Relaxed crystal structures

Cu(OH)F (P21), relaxed in r2SCAN:
{"group": "P2_1", "cell": {"a": 3.263, "b": 4.962, "c": 4.562, "beta": 98.37}, "sites": [["Cu", "2a", 0.7369, 0, 0.7717], ["O", "2a", 0.7999, 0.3383, 0.9834], ["F", "2a", 0.6783, 0.6757, 0.5199], ["H", "2a", 0.7464, 0.4624, 0.8156]]}

Cu(OH)F (Cc), relaxed in r2SCAN+rVV10:
{"group": "Cc", "cell": {"a": 5.033, "b": 3.307, "c": 10.282, "beta": 113.32}, "sites": [["Cu", "4a", 0, 0.0057, 0], ["O", "4a", 0.4101, 0.0497, 0.0958], ["H", "4a", 0.4812, 0.0636, 0.1994], ["F", "4a", 0.5924, 0.9203, 0.8751]]}

Cu(OH)F (P212121), relaxed in r2SCAN+rVV10:
{"group": "P2_12_12_1", "cell": {"a": 4.934, "b": 4.493, "c": 6.133}, "sites": [["Cu", "4a", 0.2751, 0.0229, 0.8759], ["O", "4a", 0.615, 0.2561, 0.8719], ["F", "4a", 0.9404, 0.8016, 0.8773], ["H", "4a", 0.7439, 0.0889, 0.8572]]}

CuNi(OH)2F2 (P21), relaxed in r2SCAN+rVV10:
{"group": "P2_1", "cell": {"a": 4.98, "b": 4.457, "c": 6.117, "beta": 86.11}, "sites": [["Cu", "2a", 0.2693, 0.013, 0.6275], ["Ni", "2a", 0.2331, 0.9807, 0.124], ["O", "2a", 0.6108, 0.2513, 0.6174], ["O", "2a", 0.8867, 0.7423, 0.1278], ["F", "2a", 0.9317, 0.7712, 0.6493], ["F", "2a", 0.5784, 0.2143, 0.104], ["H", "2a", 0.7368, 0.082, 0.6073], ["H", "2a", 0.765, 0.9144, 0.1169]]}

CuNi(OH)2F2 (Fdd2), relaxed in r2SCAN:
{"group": "Fdd2", "cell": {"a": 8.918, "b": 9.832, "c": 6.276}, "sites": [["Cu", "8a", 0, 0, 0], ["Ni", "8a", 0, 0, 0.4689], ["O", "16b", 0.1135, 0.3323, 0.4948], ["H", "16b", 0.0292, 0.269, 0.4894], ["F", "16b", 0.1212, 0.0802, 0.7153]]}

CuMg(OH)2F2 (Fdd2), relaxed in r2SCAN+rVV10:
{"group": "Fdd2", "cell": {"a": 8.921, "b": 9.825, "c": 6.262}, "sites": [["Cu", "8a", 0, 0, 0], ["Mg", "8a", 0, 0, 0.475], ["O", "16b", 0.1119, 0.3334, 0.4907], ["H", "16b", 0.0268, 0.2712, 0.4827], ["F", "16b", 0.1219, 0.083, 0.7096]]}

CuZn(OH)2F2 (Fdd2), relaxed in r2SCAN+rVV10:
{"group": "Fdd2", "cell": {"a": 8.975, "b": 9.939, "c": 6.269}, "sites": [["Cu", "8a", 0, 0, 0], ["Zn", "8a", 0, 0, 0.4683], ["O", "16b", 0.1119, 0.3328, 0.4936], ["H", "16b", 0.0272, 0.2708, 0.4886], ["F", "16b", 0.1222, 0.0771, 0.7212]]}

CuMn(OH)2F2 (Cc), relaxed in r2SCAN:
{"group": "Cc", "cell": {"a": 6.378, "b": 10.189, "c": 5.752, "beta": 126.79}, "sites": [["Cu", "4a", 0, 0.8707, 0], ["Mn", "4a", 0.4735, 0.8773, 0.0077], ["O", "4a", 0.1206, 0.034, 0.213], ["O", "4a", 0.8711, 0.7063, 0.7753], ["F", "4a", 0.6239, 0.0527, 0.2637], ["F", "4a", 0.3436, 0.7045, 0.7632], ["H", "4a", 0.0253, 0.0953, 0.0505], ["H", "4a", 0.9504, 0.6465, 0.9402]]}

CuNi(OH)2F2 (Fdd2), relaxed in r2SCAN:
{"group": "Fdd2", "cell": {"a": 9.079, "b": 10.317, "c": 5.952}, "sites": [["Cu", "8a", 0, 0, 0], ["Ni", "8a", 0, 0, 0.4798], ["O", "16b", 0.1213, 0.1748, 0.4818], ["H", "16b", 0.0349, 0.2313, 0.4821], ["F", "16b", 0.1195, 0.4362, 0.2475]]}

CuFeO(OH)2F (Cc), relaxed in r2SCAN:
{"group": "Cc", "cell": {"a": 6.186, "b": 9.937, "c": 5.554, "beta": 127}, "sites": [["Cu", "4a", 0.99, 0.8742, 0], ["Fe", "4a", 0.5072, 0.8987, 0.0369], ["O", "4a", 0.1341, 0.0393, 0.2378], ["O", "4a", 0.8689, 0.7015, 0.7736], ["O", "4a", 0.6254, 0.0499, 0.291], ["F", "4a", 0.345, 0.7159, 0.7916], ["H", "4a", 0.0423, 0.1073, 0.0789], ["H", "4a", 0.9544, 0.6463, 0.9575]]}

CuFeO(OH)2F (P21), relaxed in r2SCAN+rVV10:
{"group": "P2_1", "cell": {"a": 6.341, "b": 4.887, "c": 4.482, "beta": 95.74}, "sites": [["Cu", "2a", 0.8717, 0.27, 0.7803], ["Fe", "2a", 0.3342, 0.254, 0.7876], ["O", "2a", 0.877, 0.6108, 1.0015], ["O", "2a", 0.4046, 0.6117, 0.9749], ["O", "2a", 0.8427, 0.9431, 0.5307], ["F", "2a", 0.3686, 0.943, 0.505], ["H", "2a", 0.8692, 0.8067, 0.6947], ["H", "2a", 0.3899, 0.7278, 0.7953]]}

CuFeO(OH)2F (Cc), relaxed in r2SCAN+rVV10:
{"group": "Cc", "cell": {"a": 6.144, "b": 8.813, "c": 6.059, "beta": 125.06}, "sites": [["Cu", "4a", 0.99, 0.8686, 0], ["Fe", "4a", 0.5066, 0.9051, 0.0398], ["O", "4a", 0.1781, 0.9748, 0.3469], ["O", "4a", 0.8217, 0.7506, 0.6603], ["O", "4a", 0.6673, 0.0134, 0.365], ["F", "4a", 0.294, 0.7588, 0.7032], ["H", "4a", 0.2108, 0.8911, 0.4688], ["H", "4a", 0.7735, 0.8397, 0.542]]}
